Relaxed structures from a DFT study of a Si dangling bond (backed by two N and one O) near the interface of Si4O5N2 on Si(001)

They can include metastable forms and reference structures, such as a clean host or a free molecule. Learned potentials proposed many of the starting structures, and made any amorphous part.

A reaction's end (H8N23O54Si154, net moment 1 μB), relaxed in r2SCAN:
239
Lattice="11.5491 0 0 0 11.5491 0 -0.5436 -0.5228 28.8671" pbc="T T T"
O 10.876 7.298 0.174
O 3.279 11.334 0.308
O 0.377 11.359 0.273
Si 10.283 11.43 0.501
Si 9.273 3.85 0.595
O 5.14 6.034 0.589
Si 4.549 7.54 0.649
Si 4.918 11.265 0.641
Si 2.183 3.574 0.684
Si 5.197 3.302 0.854
Si 9.433 7.461 1.022
Si 2.253 7.59 1.027
Si 1.821 11.359 1.112
Si 9.541 1.792 1.817
O 5.559 8.095 1.798
Si 5.463 5.258 2.049
Si 1.769 5.533 2.039
Si 9.531 9.596 1.964
Si 5.474 1.464 2.14
Si 1.818 1.829 2.234
Si 9.346 5.526 2.243
Si 5.522 9.674 2.286
Si 1.799 9.434 2.377
Si 7.571 1.724 3.267
Si 11.337 1.86 3.414
Si 7.368 5.617 3.437
Si 11.378 5.566 3.434
Si 7.601 9.662 3.394
Si 3.634 5.567 3.51
Si 11.322 9.46 3.514
Si 3.681 1.729 3.63
Si 3.675 9.568 3.734
Si 7.48 3.652 4.741
Si 7.489 7.622 4.717
Si 7.576 -0.06 4.826
Si 11.341 7.505 4.818
Si 11.354 11.45 4.787
Si 3.689 3.689 4.916
Si 11.363 3.705 4.861
Si 3.687 7.519 4.878
Si 3.638 11.449 5.05
Si 9.399 7.536 6.145
Si 9.472 -0.107 6.198
Si 1.735 3.685 6.234
Si 5.632 3.674 6.221
Si 9.402 3.701 6.165
Si 1.726 7.537 6.188
Si 5.631 7.562 6.189
Si 5.652 11.427 6.225
Si 1.664 11.433 6.252
Si 5.643 5.628 7.55
Si 9.418 5.629 7.539
Si 1.71 9.475 7.535
Si 9.443 9.479 7.513
Si 1.723 1.782 7.608
Si 5.623 1.768 7.595
Si 9.451 1.794 7.57
Si 1.741 5.628 7.572
Si 5.616 9.485 7.555
Si 3.678 1.751 8.92
Si 7.536 1.757 8.944
Si 3.695 5.633 8.913
Si 7.532 5.629 8.945
Si 11.355 5.63 8.922
Si 3.649 9.493 8.874
Si 7.54 9.488 8.913
Si 11.359 9.484 8.904
Si 11.365 1.778 8.954
Si -0.168 -0.162 10.309
Si 3.665 -0.17 10.284
Si 7.531 -0.163 10.323
Si -0.165 3.696 10.289
Si 3.691 3.677 10.257
Si 7.528 3.682 10.274
Si -0.165 7.583 10.269
Si 3.665 7.591 10.254
Si 7.539 7.577 10.28
Si 9.448 3.643 11.61
Si 1.78 3.655 11.628
Si 5.605 3.685 11.624
Si 1.757 7.553 11.648
Si 9.475 7.598 11.622
Si 5.59 7.653 11.603
Si 1.771 -0.175 11.682
Si 5.572 -0.166 11.66
Si 9.468 -0.161 11.681
Si 9.503 5.608 12.842
Si 5.547 5.692 12.847
Si 1.761 1.753 13.049
Si 5.576 1.756 13.007
Si 9.462 1.76 13.046
Si 1.772 5.581 12.957
Si 1.816 9.455 13.068
Si 5.629 9.514 13.105
Si 9.464 9.483 13.069
Si 7.532 5.777 14.033
Si -0.185 5.425 14.253
Si 3.706 5.663 14.315
Si -0.164 1.708 14.435
Si 7.501 1.728 14.366
Si 3.688 1.817 14.426
Si -0.134 9.4 14.395
Si 3.724 9.441 14.518
Si 7.574 9.609 14.509
Si 7.358 3.861 15.272
Si -0.094 7.346 15.533
Si 7.553 7.539 15.595
Si -0.182 -0.247 15.791
Si 3.753 -0.106 15.785
Si -0.212 3.602 15.845
Si 3.642 3.796 15.76
Si 3.747 7.463 15.88
Si 7.661 -0.022 16.026
Si 9.114 3.852 16.711
Si 5.661 4.432 16.796
Si 9.517 7.068 16.767
Si 5.799 6.78 16.935
Si 1.707 6.852 16.942
Si 1.759 0.153 16.986
H 1.737 1.648 17.087
Si 1.754 4.34 17.109
Si 5.617 -0.045 17.242
N 9.315 5.41 17.413
Si 9.703 -0.052 17.468
O 8.348 2.732 17.726
O 5.413 10.074 18.125
O 1.376 7.834 18.244
N 5.696 1.32 18.417
O 6.086 3.927 18.354
N 9.821 7.607 18.42
O 6.283 6.966 18.509
O 9.528 10.219 18.469
O 10.253 1.101 18.55
Si 6.963 2.578 18.565
O 2.072 3.651 18.605
Si 9.731 5.98 18.942
Si 1.862 -0.091 19.304
Si 9.431 8.912 19.409
Si 4.469 9.895 19.433
O 11.153 5.403 19.482
O 3.449 8.636 19.55
N 3.603 -0.142 19.558
Si 1.833 8.334 19.695
Si 4.592 1.275 19.761
Si 7.159 7.036 19.866
Si 10.885 1.296 20.041
N 1.067 1.427 19.967
O 7.528 2.279 20.049
N 7.835 8.637 19.992
Si 1.93 2.979 20.076
N 8.504 5.908 20.118
N 1.247 9.97 20.108
N 3.456 2.355 20.677
O 1.391 7.063 20.696
O 5.443 9.736 20.74
O 7.637 -0.341 20.772
Si 0.459 5.667 20.838
O 10.406 9.005 20.771
O 10.612 -0.027 20.926
O 10.222 2.497 20.92
H 6.169 6.834 20.927
O 1.339 4.249 21.008
Si 7.063 9.719 21.028
Si 7.179 1.163 21.174
Si -0.085 10.182 21.194
N 5.5 1.181 21.298
Si 9.013 5.646 21.729
H 4.271 10.685 21.776
H 2.646 10.947 21.854
N 10.752 5.861 22.042
Si 4.048 1.511 22.09
N 3.543 -0.316 22.246
O 8.624 4.149 22.204
Si 9.3 2.689 22.265
O 8.08 1.62 22.427
O 8.079 6.689 22.553
O 7.287 9.262 22.577
O 0.584 10.42 22.687
H 3.508 10.921 23.216
Si 7.2 7.81 23.311
O 5.6 7.458 23.357
O 3.845 1.958 23.62
O 10.174 2.512 23.6
Si 10.938 6.167 23.734
H 1.228 4.731 23.77
O 10.764 7.756 24.076
Si 0.899 10.91 24.238
H 7.047 4.39 24.336
N 0.84 5.478 24.332
O 3.188 8.136 24.331
O 2.393 -0.01 24.507
O 9.615 5.543 24.46
O -0.059 0.565 24.654
Si 4.669 7.532 24.687
N 7.799 7.76 24.914
Si 3.508 1.078 25.007
Si 10.409 1.714 24.982
N 7.074 4.971 25.161
N 0.813 9.492 25.154
Si 8.354 6.096 25.326
O 4.844 0.283 25.435
O 4.566 6.044 25.356
Si 10.838 8.757 25.361
O 9.737 9.937 25.425
O 9.121 0.955 25.598
Si 2.154 8.528 25.555
N 5.337 8.64 25.816
O 10.944 2.798 26.029
Si 1.318 5.577 25.992
Si 7.02 8.844 26.033
N 7.222 10.57 26.012
O 2.98 2.037 26.162
Si 5.701 5.168 26.167
O 1.774 7.11 26.223
Si 8.847 11.039 26.248
O 2.468 4.533 26.435
O 2.928 9.425 26.637
Si 5.89 -0.071 26.671
O 10.826 7.925 26.733
N 5.075 3.7 26.802
N 8.832 6.165 26.948
N -0.027 5.276 27.02
Si 3.385 3.355 27.073
Si 4.414 9.117 27.179
O 6.44 1.32 27.283
Si -0.411 3.639 27.393
O 6.259 6.072 27.401
Si 10.417 6.518 27.445
O 7.427 8.401 27.544
O 9.193 11.03 27.829
Si 6.062 2.775 27.941
N 5.068 10.546 27.886
Si 7.594 6.815 27.96
O 0.741 2.862 28.196
O 4.31 7.883 28.192
O 7.442 3.449 28.441
O 9.899 3.633 28.388
H 1.185 7.307 28.538
N 3.185 3.017 28.764

A reaction's end (H8N23O54Si154, net moment 1 μB), relaxed in r2SCAN:
239
Lattice="11.5491 0 0 0 11.5491 0 -0.5436 -0.5228 28.8671" pbc="T T T"
O 10.973 7.304 0.141
O 3.339 11.342 0.317
O 0.435 11.364 0.289
Si 9.355 3.832 0.519
Si 10.34 11.433 0.482
O 5.183 6.038 0.591
Si 4.613 7.551 0.648
Si 4.983 11.276 0.607
Si 2.21 3.579 0.678
Si 5.204 3.284 0.844
Si 9.535 7.465 0.994
Si 2.311 7.6 1.006
Si 1.881 11.366 1.112
Si 9.597 1.795 1.799
O 5.579 8.082 1.85
Si 5.508 5.244 2.031
Si 1.83 5.545 2.032
Si 9.597 9.594 1.95
Si 5.508 1.458 2.147
Si 1.866 1.833 2.241
Si 9.449 5.513 2.186
Si 5.569 9.68 2.273
Si 1.851 9.434 2.368
Si 7.614 1.724 3.254
Si 11.377 1.86 3.411
Si 7.448 5.597 3.382
Si 11.44 5.567 3.43
Si 7.653 9.655 3.375
Si 3.688 5.568 3.507
Si 11.372 9.463 3.509
Si 3.719 1.723 3.642
Si 3.72 9.576 3.73
Si 7.523 3.653 4.722
Si 7.529 7.604 4.682
Si 7.606 -0.067 4.809
Si 11.376 7.506 4.81
Si 11.381 11.45 4.783
Si 3.719 3.691 4.915
Si 11.398 3.706 4.856
Si 3.722 7.522 4.869
Si 3.657 11.445 5.057
Si 9.424 7.532 6.131
Si 9.492 -0.109 6.191
Si 1.762 3.683 6.236
Si 5.666 3.673 6.208
Si 9.432 3.7 6.16
Si 1.754 7.535 6.182
Si 5.668 7.551 6.171
Si 5.678 11.422 6.215
Si 1.68 11.432 6.255
Si 5.661 5.625 7.547
Si 9.427 5.629 7.538
Si 1.714 9.471 7.535
Si 5.631 9.475 7.544
Si 9.45 9.475 7.509
Si 1.73 1.779 7.611
Si 5.638 1.764 7.586
Si 9.462 1.79 7.568
Si 1.751 5.629 7.575
Si 3.687 1.746 8.913
Si 7.541 1.754 8.942
Si 3.705 5.629 8.909
Si 11.358 5.628 8.927
Si 3.656 9.488 8.862
Si 7.543 9.484 8.911
Si 11.36 9.478 8.904
Si 11.368 1.774 8.959
Si 7.54 5.626 8.95
Si 3.657 7.591 10.248
Si -0.18 -0.169 10.313
Si 3.656 -0.177 10.276
Si 7.52 -0.166 10.321
Si -0.18 3.689 10.295
Si 3.68 3.67 10.25
Si 7.518 3.675 10.276
Si -0.18 7.583 10.277
Si 7.528 7.578 10.284
Si 1.767 3.647 11.63
Si 9.43 3.631 11.622
Si 5.585 3.676 11.622
Si 9.455 7.601 11.637
Si 5.572 7.655 11.61
Si 1.758 -0.183 11.684
Si 5.554 -0.169 11.66
Si 9.448 -0.165 11.687
Si 1.744 7.551 11.654
Si 9.462 5.603 12.843
Si 5.509 5.685 12.84
Si 5.541 1.75 13.012
Si 1.739 5.574 12.958
Si 1.734 1.743 13.056
Si 9.428 1.745 13.066
Si 1.792 9.451 13.083
Si 5.598 9.517 13.115
Si 9.43 9.49 13.089
Si 7.485 5.76 14.029
Si -0.231 5.414 14.246
Si 3.669 5.66 14.312
Si -0.191 1.689 14.446
Si 7.449 1.712 14.38
Si 3.654 1.801 14.441
Si -0.165 9.403 14.404
Si 3.697 9.451 14.54
Si 7.527 9.621 14.53
Si 7.289 3.848 15.275
Si -0.164 7.338 15.523
Si 7.475 7.527 15.579
Si -0.186 -0.258 15.821
Si 3.722 -0.105 15.835
Si -0.298 3.591 15.841
Si 3.573 3.793 15.752
Si 3.695 7.459 15.88
Si 7.569 -0.008 16.078
Si 9.018 3.821 16.743
Si 9.427 7.038 16.742
Si 5.586 4.413 16.8
Si 5.734 6.764 16.948
Si 1.639 6.866 16.933
Si 1.743 0.167 17.058
H 1.712 1.664 17.068
Si 1.664 4.356 17.079
Si 5.523 -0.038 17.386
Si 9.644 -0.024 17.442
N 9.242 5.39 17.413
O 8.223 2.702 17.734
O 1.318 7.848 18.226
O 5.995 3.911 18.348
O 5.245 10.111 18.27
N 9.682 7.622 18.368
O 9.376 10.251 18.419
O 10.246 1.149 18.466
O 6.22 6.915 18.515
N 5.575 1.297 18.555
Si 6.849 2.555 18.623
O 1.941 3.696 18.568
Si 9.652 6.003 18.937
Si 9.269 8.931 19.347
Si 1.797 -0.057 19.405
O 11.099 5.47 19.449
O 3.329 8.667 19.633
Si 4.359 9.922 19.634
Si 1.713 8.385 19.688
N 3.489 -0.132 19.844
Si 7.079 7.029 19.887
Si 4.482 1.283 19.977
Si 10.842 1.347 19.986
N 1.029 1.486 19.977
N 7.691 8.656 19.967
O 7.47 2.305 20.089
Si 1.901 3.051 20.062
N 8.45 5.917 20.129
N 1.08 9.994 20.068
N 3.465 2.572 20.621
O 1.294 7.123 20.698
O 10.235 9.001 20.682
O 7.474 -0.319 20.798
O 10.483 0.005 20.791
Si 0.4 5.707 20.818
O 10.177 2.547 20.855
O 5.349 9.682 20.891
O 1.302 4.317 20.98
H 6.102 6.798 20.951
Si 6.968 9.72 21.078
Si -0.288 10.182 21.137
Si 7.11 1.201 21.238
N 5.432 1.325 21.446
Si 8.992 5.626 21.734
H 2.7 10.556 21.897
N 10.722 5.852 22.031
Si 4.41 2.554 22.146
O 8.628 4.131 22.231
Si 9.327 2.674 22.26
O 8.105 1.611 22.438
H 2.37 9.036 22.427
O 8.08 6.668 22.568
O 7.325 9.25 22.596
N 2.592 9.979 22.727
O 0.144 10.286 22.67
H 3.495 9.935 23.183
Si 7.241 7.805 23.332
O 5.651 7.423 23.386
O 10.281 2.461 23.53
O 3.824 2.058 23.587
Si 10.958 6.151 23.718
H 1.22 4.689 23.752
O 10.776 7.733 24.039
Si 1.159 10.768 23.96
N 0.879 5.473 24.296
H 7.108 4.364 24.383
O 3.27 8.029 24.388
O 2.526 0.017 24.517
O 0.151 0.467 24.45
O 9.657 5.514 24.467
Si 4.76 7.492 24.737
Si 3.613 1.102 24.92
Si 10.653 1.597 24.86
N 7.853 7.752 24.927
N 0.945 9.422 25.038
N 7.143 4.951 25.203
Si 8.411 6.091 25.331
Si 10.956 8.752 25.297
O 5.001 0.369 25.377
O 4.648 6.022 25.427
O 9.828 9.891 25.443
O 9.344 0.913 25.555
Si 2.219 8.464 25.577
N 5.418 8.649 25.824
O -0.351 2.703 25.919
Si 1.363 5.53 25.961
Si 7.105 8.867 26.035
N 7.324 10.589 26.006
O 3.116 1.99 26.175
Si 5.786 5.151 26.219
Si 8.969 11.035 26.217
O 1.845 7.042 26.253
O 2.505 4.474 26.399
Si 5.982 -0.032 26.628
O 10.95 7.889 26.672
O 2.98 9.358 26.675
N 5.137 3.697 26.841
N 8.904 6.181 26.949
Si 3.442 3.32 27.047
N 0.01 5.215 26.985
Si 4.489 9.13 27.174
O 6.555 1.327 27.314
Si -0.363 3.556 27.289
O 6.341 6.067 27.448
Si 10.505 6.506 27.404
O 7.501 8.419 27.553
O 9.266 11.041 27.82
N 5.125 10.586 27.852
Si 6.102 2.758 27.963
Si 7.676 6.836 27.958
O 9.833 3.468 28.142
O 4.444 7.922 28.234
O 0.709 2.841 28.255
H 1.243 7.31 28.52
O 7.413 3.49 28.558
N 3.201 3.017 28.755

A reaction's end (H8N23O54Si154, net moment 1 μB), relaxed in r2SCAN:
239
Lattice="11.5491 0 0 0 11.5491 0 -0.5436 -0.5228 28.8671" pbc="T T T"
O 10.901 7.239 0.172
O 0.394 11.329 0.292
O 3.304 11.305 0.316
Si 10.299 11.393 0.501
Si 2.208 3.522 0.633
Si 9.294 3.815 0.578
O 5.15 5.999 0.584
Si 4.572 7.51 0.65
Si 4.947 11.231 0.617
Si 5.209 3.257 0.809
Si 9.455 7.415 1.006
Si 2.272 7.564 1.012
Si 1.845 11.328 1.113
Si 9.563 1.763 1.815
O 5.554 8.048 1.834
Si 5.471 5.209 2.029
Si 1.796 5.495 2.006
Si 9.554 9.552 1.956
Si 5.494 1.435 2.125
Si 1.843 1.804 2.224
Si 9.364 5.488 2.236
Si 5.538 9.641 2.278
Si 1.822 9.401 2.374
Si 7.588 1.7 3.263
Si 11.36 1.842 3.408
Si 11.405 5.536 3.416
Si 7.381 5.584 3.422
Si 7.619 9.633 3.386
Si 3.649 5.538 3.496
Si 11.342 9.435 3.509
Si 3.705 1.708 3.62
Si 3.695 9.55 3.733
Si 7.501 3.63 4.736
Si 7.502 7.592 4.704
Si 7.59 -0.086 4.816
Si 11.363 7.477 4.805
Si 11.372 11.431 4.777
Si 3.708 3.668 4.909
Si 11.386 3.687 4.855
Si 3.707 7.495 4.865
Si 3.652 11.433 5.044
Si 9.416 7.517 6.132
Si 1.756 3.67 6.231
Si 5.651 3.658 6.216
Si 9.423 3.688 6.161
Si 1.746 7.52 6.178
Si 5.647 7.543 6.183
Si 1.679 11.423 6.247
Si 5.667 11.414 6.219
Si 9.488 11.43 6.189
Si 9.431 5.617 7.54
Si 1.724 9.463 7.528
Si 5.63 9.471 7.549
Si 9.459 9.466 7.505
Si 1.738 1.77 7.607
Si 5.639 1.755 7.593
Si 9.468 1.782 7.568
Si 1.761 5.617 7.572
Si 5.663 5.615 7.552
Si 3.694 1.747 8.919
Si 7.552 1.754 8.943
Si 3.713 5.627 8.914
Si 11.373 5.625 8.92
Si 3.663 9.49 8.867
Si 7.554 9.485 8.906
Si 11.375 9.479 8.898
Si -0.168 1.773 8.954
Si 7.548 5.624 8.953
Si -0.151 -0.167 10.307
Si 3.679 -0.173 10.281
Si 7.544 -0.163 10.318
Si -0.151 3.692 10.289
Si 3.704 3.672 10.259
Si 7.541 3.675 10.282
Si -0.15 7.582 10.266
Si 3.681 7.593 10.251
Si 7.553 7.583 10.281
Si 9.466 3.644 11.616
Si 1.793 3.657 11.635
Si 5.614 3.681 11.634
Si 9.491 7.611 11.625
Si 5.603 7.666 11.61
Si 1.787 -0.171 11.686
Si 5.585 -0.158 11.661
Si 9.481 -0.153 11.677
Si 1.771 7.564 11.652
Si 9.509 5.618 12.835
Si 5.562 5.699 12.844
Si 5.579 1.754 13.027
Si 1.785 5.591 12.956
Si 1.776 1.755 13.061
Si 9.486 1.761 13.054
Si 1.83 9.466 13.082
Si 5.634 9.531 13.114
Si 9.487 9.5 13.071
Si 7.544 5.778 14.036
Si -0.183 5.454 14.241
Si 3.722 5.682 14.306
Si 7.517 1.731 14.363
Si -0.119 9.452 14.411
Si -0.142 1.702 14.454
Si 3.69 1.797 14.459
Si 3.734 9.482 14.54
Si 7.59 9.626 14.496
Si 7.368 3.86 15.281
Si -0.097 7.387 15.515
Si 7.557 7.555 15.582
Si 3.645 3.814 15.738
Si -0.219 3.626 15.818
Si -0.098 -0.222 15.857
Si 3.71 -0.099 15.872
Si 3.758 7.488 15.869
Si 7.678 -0.011 16.019
Si 9.122 3.874 16.731
Si 5.66 4.447 16.793
Si 9.519 7.096 16.761
Si 5.806 6.802 16.937
Si 1.704 6.913 16.924
Si 1.736 4.415 17.033
H 1.774 1.649 17.132
Si 5.646 -0.054 17.247
Si 1.772 0.147 17.218
N 9.332 5.441 17.398
Si 9.721 -0.039 17.466
O 8.381 2.789 17.789
O 5.515 10.069 18.138
O 1.375 7.857 18.242
O 6.093 3.957 18.341
N 5.752 1.345 18.363
N 9.799 7.642 18.404
O 10.256 1.118 18.537
O 2.021 3.798 18.533
O 6.309 6.974 18.498
O 9.483 10.245 18.463
Si 6.972 2.61 18.586
Si 9.737 6.014 18.935
N 3.706 -0.117 19.428
Si 9.405 8.939 19.408
Si 4.524 9.914 19.437
O 11.17 5.463 19.459
O 3.471 8.671 19.475
Si 1.981 -0.004 19.682
Si 4.623 1.318 19.686
Si 1.864 8.384 19.687
Si 7.165 7.049 19.874
Si 10.896 1.345 20.025
N 1.049 1.602 19.955
Si 1.956 3.102 19.991
N 7.827 8.65 20.014
O 7.421 2.312 20.107
N 8.517 5.914 20.111
N 1.277 9.96 20.182
N 3.532 2.527 20.474
O 1.407 7.118 20.689
O 7.591 -0.317 20.823
Si 0.482 5.732 20.815
O 10.384 9.024 20.755
O 5.439 9.687 20.761
O 10.709 0.002 20.909
O 10.127 2.484 20.899
H 6.172 6.814 20.923
O 1.397 4.351 20.968
Si 7.036 9.726 21.06
Si 7.06 1.169 21.222
Si -0.085 10.159 21.214
N 5.373 1.117 21.293
N 2.609 0.327 21.704
Si 9.035 5.64 21.72
Si 3.873 1.586 21.941
N 10.772 5.871 22.026
H 2.877 10.982 22.11
H 1.784 0.63 22.212
O 8.641 4.156 22.231
Si 9.243 2.661 22.264
O 7.972 1.657 22.465
O 8.108 6.682 22.549
O 7.304 9.25 22.601
H 1.14 2.536 22.775
O 0.451 10.326 22.757
Si 7.225 7.793 23.311
O 5.632 7.409 23.361
O 3.867 1.91 23.533
O 10.163 2.406 23.563
H 1.332 4.791 23.708
Si 10.963 6.141 23.721
O 10.788 7.723 24.086
Si 0.946 10.839 24.245
H 7.072 4.362 24.313
N 0.86 5.444 24.32
O 3.208 8.068 24.346
O 2.477 -0.139 24.393
O 9.651 5.508 24.457
O 0.041 0.54 24.697
Si 4.697 7.488 24.682
Si 3.559 0.984 24.882
N 7.829 7.721 24.915
Si 10.451 1.653 24.96
N 7.105 4.928 25.15
N 0.853 9.44 25.193
Si 8.383 6.057 25.311
O 4.903 0.236 25.386
O 4.593 5.998 25.356
Si 10.877 8.713 25.372
O 9.777 9.89 25.445
O 9.17 0.897 25.596
Si 2.188 8.466 25.572
N 5.369 8.592 25.816
O 10.941 2.777 25.993
Si 1.347 5.52 25.974
Si 7.051 8.8 26.03
N 7.257 10.522 26.014
O 3.034 1.942 26.071
Si 5.73 5.118 26.149
O 1.817 7.042 26.246
Si 8.88 10.991 26.248
O 2.479 4.442 26.389
Si 5.917 -0.108 26.633
O 10.858 7.876 26.745
O 2.958 9.356 26.665
N 5.101 3.643 26.771
N 8.859 6.115 26.941
Si 3.409 3.256 26.992
N 0.003 5.226 27.012
Si 4.454 9.076 27.174
O 6.476 1.274 27.268
Si -0.398 3.591 27.363
O 6.284 6.006 27.401
Si 10.445 6.466 27.437
O 7.449 8.35 27.546
O 9.21 10.995 27.838
Si 6.088 2.728 27.908
Si 7.616 6.763 27.944
N 5.093 10.52 27.869
O 0.74 2.791 28.172
O 4.383 7.862 28.218
O 7.457 3.406 28.44
O 9.922 3.594 28.378
H 1.197 7.293 28.53
N 3.203 2.943 28.705

A reaction's end (H8N23O54Si154, net moment 1 μB), relaxed in r2SCAN:
239
Lattice="11.5491 0 0 0 11.5491 0 -0.5436 -0.5228 28.8671" pbc="T T T"
O 10.945 7.314 0.144
O 0.431 11.331 0.292
O 3.331 11.303 0.322
Si 10.339 11.411 0.522
Si 9.329 3.83 0.568
O 5.154 6.01 0.585
Si 2.216 3.543 0.651
Si 4.576 7.52 0.66
Si 4.968 11.236 0.666
Si 5.212 3.27 0.835
Si 9.51 7.442 1.02
Si 2.282 7.577 1.034
Si 1.874 11.336 1.129
Si 9.582 1.78 1.815
O 5.582 8.063 1.818
Si 5.485 5.227 2.037
Si 1.806 5.507 2.023
Si 9.571 9.576 1.971
Si 5.503 1.451 2.149
Si 1.854 1.818 2.229
Si 9.408 5.502 2.227
Si 5.553 9.642 2.308
Si 1.833 9.414 2.394
Si 7.602 1.718 3.265
Si 11.371 1.852 3.415
Si 11.421 5.548 3.436
Si 7.408 5.599 3.408
Si 7.634 9.642 3.401
Si 3.661 5.549 3.507
Si 11.353 9.45 3.527
Si 3.707 1.721 3.636
Si 3.703 9.55 3.753
Si 7.501 3.648 4.737
Si 7.509 7.598 4.712
Si 7.592 -0.07 4.823
Si 11.361 7.49 4.822
Si 11.371 11.444 4.793
Si 3.701 3.681 4.923
Si 11.385 3.695 4.867
Si 3.699 7.498 4.886
Si 3.649 11.441 5.055
Si 9.412 7.527 6.146
Si 9.482 -0.107 6.199
Si 1.748 3.682 6.246
Si 5.647 3.676 6.22
Si 9.416 3.7 6.166
Si 1.736 7.529 6.199
Si 5.645 7.55 6.19
Si 5.663 11.427 6.226
Si 1.674 11.431 6.262
Si 9.417 5.627 7.546
Si 1.705 9.472 7.544
Si 9.441 9.478 7.511
Si 1.72 1.78 7.619
Si 5.621 1.77 7.595
Si 9.45 1.794 7.573
Si 1.737 5.626 7.588
Si 5.641 5.625 7.559
Si 5.612 9.481 7.552
Si 3.674 1.759 8.927
Si 7.53 1.765 8.944
Si 3.69 5.638 8.925
Si 11.346 5.634 8.937
Si 3.644 9.498 8.879
Si 7.532 9.496 8.908
Si 11.348 9.49 8.911
Si 11.356 1.784 8.964
Si 7.527 5.635 8.954
Si -0.195 -0.154 10.319
Si 3.644 -0.161 10.29
Si 7.508 -0.154 10.319
Si -0.189 3.7 10.306
Si 3.67 3.683 10.27
Si 7.508 3.686 10.28
Si -0.191 7.593 10.282
Si 3.647 7.6 10.266
Si 7.519 7.592 10.28
Si 1.755 3.669 11.644
Si 5.584 3.696 11.631
Si 9.417 3.652 11.626
Si 9.442 7.622 11.634
Si 5.574 7.673 11.611
Si 1.744 -0.158 11.689
Si 5.55 -0.149 11.661
Si 9.432 -0.143 11.687
Si 1.731 7.573 11.656
Si 9.448 5.628 12.844
Si 5.526 5.708 12.847
Si 5.54 1.768 13.015
Si 1.729 5.604 12.966
Si 1.72 1.766 13.067
Si 9.41 1.768 13.068
Si 1.78 9.477 13.08
Si 5.593 9.54 13.112
Si 9.417 9.512 13.083
Si 7.491 5.779 14.065
Si -0.25 5.462 14.25
Si 3.677 5.703 14.299
Si -0.218 1.725 14.45
Si 7.444 1.739 14.401
Si 3.654 1.829 14.435
Si -0.179 9.439 14.398
Si 3.689 9.48 14.529
Si 7.522 9.639 14.53
Si 7.276 3.867 15.319
Si -0.173 7.39 15.529
Si 7.483 7.563 15.603
Si 3.579 3.832 15.723
Si -0.222 -0.225 15.818
Si 3.724 -0.079 15.823
Si 11.221 3.636 15.832
Si 3.707 7.499 15.873
Si 7.576 -0.004 16.079
Si 9.004 3.876 16.788
Si 5.563 4.469 16.817
Si 9.439 7.116 16.779
Si 1.649 6.91 16.897
Si 1.727 0.207 17.01
Si 1.649 4.425 16.976
Si 5.741 6.815 16.968
H 1.696 1.702 17.066
Si 5.539 -0.025 17.355
N 9.227 5.458 17.429
Si 9.633 -0.029 17.47
O 8.243 2.807 17.875
O 1.345 7.851 18.23
O 5.282 10.153 18.29
O 5.944 3.968 18.381
N 9.716 7.667 18.436
O 10.196 1.141 18.53
N 5.595 1.343 18.513
O 1.94 3.766 18.481
O 6.243 7.002 18.537
O 9.427 10.28 18.511
Si 6.824 2.636 18.665
Si 9.642 6.037 18.951
Si 1.795 -0.044 19.333
Si 9.334 8.967 19.443
O 11.08 5.465 19.454
O 3.364 8.688 19.627
Si 4.37 9.961 19.635
Si 1.756 8.395 19.679
N 3.48 -0.083 19.765
Si 4.476 1.328 19.856
N 0.999 1.534 19.945
Si 1.866 3.103 19.927
Si 7.095 7.093 19.911
Si 10.806 1.35 20.02
N 1.116 10.01 20.028
N 7.746 8.707 20.052
O 7.272 2.39 20.202
N 8.446 5.949 20.152
N 3.436 2.614 20.535
O 1.312 7.131 20.691
Si 0.394 5.742 20.796
O 10.316 9.06 20.798
O 7.432 -0.241 20.886
O 10.591 0.039 20.94
O 10.082 2.521 20.89
O 1.298 4.332 20.931
O 5.354 9.724 20.898
H 6.117 6.86 20.975
Si 6.965 9.771 21.126
Si -0.139 10.216 21.181
Si 6.948 1.247 21.325
N 5.237 1.26 21.452
Si 9.003 5.668 21.744
H 1.37 1.617 21.955
N 10.739 5.893 22.032
Si 3.859 2.029 22.144
Si 9.224 2.685 22.285
O 8.633 4.183 22.276
O 7.938 1.705 22.52
H 1.669 3.11 22.521
N 1.961 2.13 22.626
O 8.118 6.716 22.594
O 7.314 9.298 22.65
O 0.57 10.423 22.652
O 5.669 7.428 23.39
Si 7.252 7.837 23.354
O 10.208 2.393 23.53
H 1.699 1.848 23.565
O 4.195 2.035 23.735
H 1.694 5.764 23.71
Si 10.972 6.215 23.717
O 10.777 7.818 23.987
Si 1.07 10.88 24.154
O 2.596 -0.026 24.251
H 7.12 4.379 24.337
N 0.901 5.548 24.31
O 3.256 8.055 24.351
O 9.713 5.557 24.502
O 0.155 0.585 24.631
Si 4.747 7.5 24.718
Si 3.695 1.003 24.948
Si 10.524 1.659 24.939
N 7.869 7.754 24.948
N 0.934 9.471 25.101
N 7.15 4.948 25.171
Si 8.416 6.089 25.339
Si 10.936 8.762 25.305
O 4.637 6.001 25.369
O 9.848 9.938 25.43
O 4.964 0.183 25.47
O 9.255 0.907 25.591
Si 2.246 8.492 25.572
N 5.409 8.607 25.849
O 11.033 2.796 25.948
Si 1.38 5.562 25.991
O 3.068 1.927 26.114
Si 7.09 8.819 26.074
N 7.32 10.536 26.055
Si 5.771 5.124 26.177
O 1.909 7.07 26.277
Si 8.944 11.01 26.263
O 2.499 4.448 26.369
O 10.929 7.875 26.647
O 3.006 9.425 26.634
Si 5.99 -0.113 26.718
N 5.127 3.651 26.787
Si 3.429 3.274 27.016
N 0.022 5.246 26.986
N 8.891 6.151 26.96
Si 4.48 9.099 27.201
O 6.528 1.289 27.315
Si -0.369 3.604 27.341
O 6.32 6.023 27.421
Si 10.483 6.508 27.418
O 7.476 8.365 27.587
O 9.273 11.017 27.845
Si 6.105 2.743 27.949
N 5.146 10.514 27.925
Si 7.65 6.776 27.981
O 0.759 2.823 28.174
O 4.351 7.865 28.209
O 9.91 3.575 28.299
O 7.46 3.449 28.47
H 1.225 7.309 28.545
N 3.213 2.97 28.719
